Relaxed structures: SrPd2InSi

One point defect at a time was put into SrPd2InSi: Sr vacancy; Pd-on-In antisite; Pd interstitial. The perfect cell has 30 atoms. Its lattice was held, and the atoms relaxed.

SrPd2InSi (P4/nmm), relaxed in r2SCAN+D3(BJ):
{"group": "P4/nmm", "origin": 2, "cell": {"a": 4.358, "c": 10.661}, "sites": [["In", "2b", 0.25, 0.75, 0.5], ["Pd", "2a", 0.25, 0.75, 0], ["Pd", "2c", 0.25, 0.25, 0.3333], ["Si", "2c", 0.25, 0.25, 0.1083], ["Sr", "2c", 0.25, 0.25, 0.7654]]}

A neutral Sr vacancy in SrPd2InSi (P4/nmm), 30-atom cell, relaxed in r2SCAN:
{"group": "Cmm2", "cell": {"a": 6.215, "b": 18.645, "c": 10.683}, "sites": [["In", "4c", 0.25, 0.25, 0.4984], ["In", "8f", 0.248, 0.0825, 0.4952], ["Pd", "2a", 0, 0, 0.6629], ["Pd", "2b", 0, 0.5, 0.3336], ["Pd", "4c", 0.25, 0.25, 0.998], ["Pd", "4e", 0, 0.1658, 0.3302], ["Pd", "4e", 0, 0.3324, 0.6679], ["Pd", "8f", 0.2464, 0.0813, 0.0064], ["Si", "2a", 0, 0, 0.8917], ["Si", "2b", 0, 0.5, 0.1106], ["Si", "4e", 0, 0.1669, 0.1063], ["Si", "4e", 0, 0.3367, 0.896], ["Sr", "2b", 0, 0.5, 0.7675], ["Sr", "4e", 0, 0.1655, 0.7664], ["Sr", "4e", 0, 0.3325, 0.2334]]}

A neutral Sr vacancy in SrPd2InSi (P4/nmm), 30-atom cell, relaxed in PBEsol:
{"group": "Cmm2", "cell": {"a": 6.137, "b": 18.412, "c": 10.676}, "sites": [["In", "4c", 0.25, 0.25, 0.4983], ["In", "8f", 0.2484, 0.0826, 0.4957], ["Pd", "2a", 0, 0, 0.6632], ["Pd", "2b", 0, 0.5, 0.3336], ["Pd", "4c", 0.25, 0.25, 0.9981], ["Pd", "4e", 0, 0.1656, 0.3307], ["Pd", "4e", 0, 0.3326, 0.6675], ["Pd", "8f", 0.2466, 0.0815, 0.0058], ["Si", "2a", 0, 0, 0.8902], ["Si", "2b", 0, 0.5, 0.1121], ["Si", "4e", 0, 0.1669, 0.1081], ["Si", "4e", 0, 0.3365, 0.8943], ["Sr", "2b", 0, 0.5, 0.7669], ["Sr", "4e", 0, 0.1656, 0.7658], ["Sr", "4e", 0, 0.3325, 0.234]]}

A neutral Sr vacancy in SrPd2InSi (P4/nmm), 30-atom cell, relaxed in r2SCAN+D3(BJ):
{"group": "Cmm2", "cell": {"a": 6.163, "b": 18.49, "c": 10.661}, "sites": [["In", "4c", 0.25, 0.25, 0.498], ["In", "8f", 0.2483, 0.0825, 0.4954], ["Pd", "2a", 0, 0, 0.6632], ["Pd", "2b", 0, 0.5, 0.3332], ["Pd", "4c", 0.25, 0.25, 0.9977], ["Pd", "4e", 0, 0.1651, 0.3299], ["Pd", "4e", 0, 0.3324, 0.6679], ["Pd", "8f", 0.2461, 0.0814, 0.0067], ["Si", "2a", 0, 0, 0.8909], ["Si", "2b", 0, 0.5, 0.1114], ["Si", "4e", 0, 0.167, 0.107], ["Si", "4e", 0, 0.3369, 0.8953], ["Sr", "2b", 0, 0.5, 0.7672], ["Sr", "4e", 0, 0.1654, 0.766], ["Sr", "4e", 0, 0.3324, 0.2339]]}

A neutral Pd-on-In antisite in SrPd2InSi (P4/nmm), 30-atom cell, relaxed in r2SCAN:
{"group": "C222", "cell": {"a": 6.215, "b": 18.645, "c": 10.683}, "sites": [["In", "2c", 0, 0.5, 0.5], ["In", "4h", 0, 0.1567, 0.5], ["In", "4h", 0, 0.332, 0.5], ["Pd", "2a", 0, 0, 0], ["Pd", "2b", 0, 0.5, 0], ["Pd", "2d", 0, 0, 0.5], ["Pd", "4g", 0, 0.1677, 0], ["Pd", "4g", 0, 0.333, 0], ["Pd", "4k", 0.25, 0.25, 0.6629], ["Pd", "8l", 0.2403, 0.4163, 0.33], ["Si", "4k", 0.25, 0.25, 0.8899], ["Si", "8l", 0.2497, 0.4163, 0.1061], ["Sr", "4k", 0.25, 0.25, 0.2366], ["Sr", "8l", 0.2443, 0.0813, 0.7624]]}

A neutral Pd-on-In antisite in SrPd2InSi (P4/nmm), 30-atom cell, relaxed in PBEsol:
{"group": "C222", "cell": {"a": 6.137, "b": 18.412, "c": 10.676}, "sites": [["In", "2c", 0, 0.5, 0.5], ["In", "4h", 0, 0.1564, 0.5], ["In", "4h", 0, 0.3319, 0.5], ["Pd", "2a", 0, 0, 0], ["Pd", "2b", 0, 0.5, 0], ["Pd", "2d", 0, 0, 0.5], ["Pd", "4g", 0, 0.1679, 0], ["Pd", "4g", 0, 0.3327, 0], ["Pd", "4k", 0.25, 0.25, 0.662], ["Pd", "8l", 0.2407, 0.4167, 0.3303], ["Si", "4k", 0.25, 0.25, 0.888], ["Si", "8l", 0.2496, 0.4161, 0.1074], ["Sr", "4k", 0.25, 0.25, 0.2373], ["Sr", "8l", 0.2444, 0.0813, 0.7622]]}

A neutral Pd-on-In antisite in SrPd2InSi (P4/nmm), 30-atom cell, relaxed in r2SCAN+D3(BJ):
{"group": "C222", "cell": {"a": 6.163, "b": 18.49, "c": 10.661}, "sites": [["In", "2c", 0, 0.5, 0.5], ["In", "4h", 0, 0.1569, 0.5], ["In", "4h", 0, 0.3321, 0.5], ["Pd", "2a", 0, 0, 0], ["Pd", "2b", 0, 0.5, 0], ["Pd", "2d", 0, 0, 0.5], ["Pd", "4g", 0, 0.1678, 0], ["Pd", "4g", 0, 0.3329, 0], ["Pd", "4k", 0.25, 0.25, 0.6626], ["Pd", "8l", 0.2403, 0.4164, 0.3299], ["Si", "4k", 0.25, 0.25, 0.8889], ["Si", "8l", 0.2497, 0.4162, 0.1067], ["Sr", "4k", 0.25, 0.25, 0.2371], ["Sr", "8l", 0.2443, 0.0814, 0.7622]]}

A neutral Pd interstitial in SrPd2InSi (P4/nmm), 30-atom cell, relaxed in r2SCAN:
31
Lattice="4.3947 4.3947 0 -8.7893 4.3947 0 0 0 10.683" pbc="T T T"
Pd -2.197 2.126 0.043
Pd 2.162 2.186 0.012
Pd -2.162 6.462 0.012
Si -4.395 6.521 1.045
Si 0.005 2.261 1.233
Si -0.005 6.386 1.233
Sr -6.592 4.324 2.483
Sr -2.65 4.327 2.552
Pd 0 4.324 2.565
Sr 2.65 4.32 2.552
Pd -4.395 6.521 3.54
Pd 0.08 1.969 3.765
Pd -4.474 2.284 3.765
In 0 4.324 5.327
In -2.197 2.126 5.377
In -6.532 6.494 5.41
In -2.257 6.548 5.41
In -4.463 4.383 5.465
In -4.326 8.659 5.465
Pd -2.212 4.343 7.081
Pd 2.212 4.305 7.081
Pd -6.592 4.324 7.28
Sr -0.001 2.138 8.159
Sr 0.001 6.51 8.159
Sr -4.395 6.521 8.283
Si -2.184 4.288 9.477
Si 2.184 4.36 9.477
Si -6.592 4.324 9.663
Pd 0 4.324 10.547
Pd -0.047 0.062 10.676
Pd -4.347 4.191 10.676

A neutral Pd interstitial in SrPd2InSi (P4/nmm), 30-atom cell, relaxed in PBEsol:
31
Lattice="4.3396 4.3396 0 -8.6793 4.3396 0 0 0 10.6763" pbc="T T T"
Pd -2.17 2.1 0.045
Pd 2.143 2.152 0.009
Pd -2.143 6.387 0.009
Si -4.34 6.439 1.069
Si 0.01 2.221 1.242
Si -0.01 6.318 1.242
Sr -6.509 4.27 2.489
Sr -2.623 4.274 2.556
Pd 0 4.27 2.562
Sr 2.623 4.265 2.556
Pd -4.34 6.439 3.552
Pd 0.084 1.937 3.754
Pd -4.424 2.263 3.754
In 0 4.27 5.317
In -2.17 2.1 5.365
In -6.454 6.415 5.41
In -2.225 6.464 5.41
In -4.399 4.328 5.466
In -4.28 8.551 5.466
Pd -2.173 4.285 7.078
Pd 2.173 4.254 7.078
Pd -6.509 4.27 7.261
Sr -0.004 2.111 8.15
Sr 0.004 6.429 8.15
Sr -4.34 6.439 8.271
Si -2.16 4.234 9.461
Si 2.16 4.306 9.461
Si -6.509 4.27 9.629
Pd 0 4.27 10.548
Pd -0.041 0.045 10.673
Pd -4.298 4.155 10.673

A neutral Pd interstitial in SrPd2InSi (P4/nmm), 30-atom cell, relaxed in r2SCAN+D3(BJ):
31
Lattice="4.3582 4.3582 0 -8.7163 4.3582 0 0 0 10.6606" pbc="T T T"
Pd -2.179 2.109 0.045
Pd 2.147 2.167 0.01
Pd -2.147 6.409 0.01
Si -4.358 6.467 1.053
Si 0.006 2.236 1.235
Si -0.006 6.34 1.235
Sr -6.537 4.288 2.481
Sr -2.629 4.292 2.552
Pd 0 4.288 2.56
Sr 2.629 4.284 2.552
Pd -4.358 6.467 3.535
Pd 0.081 1.946 3.754
Pd -4.439 2.271 3.754
In 0 4.288 5.316
In -2.179 2.109 5.363
In -6.48 6.44 5.399
In -2.237 6.494 5.399
In -4.424 4.349 5.457
In -4.292 8.585 5.457
Pd -2.19 4.307 7.066
Pd 2.19 4.269 7.066
Pd -6.537 4.288 7.264
Sr -0.003 2.119 8.138
Sr 0.003 6.457 8.138
Sr -4.358 6.467 8.262
Si -2.166 4.25 9.449
Si 2.166 4.325 9.449
Si -6.537 4.288 9.633
Pd 0 4.288 10.526
Pd -0.045 0.052 10.655
Pd -4.313 4.166 10.655
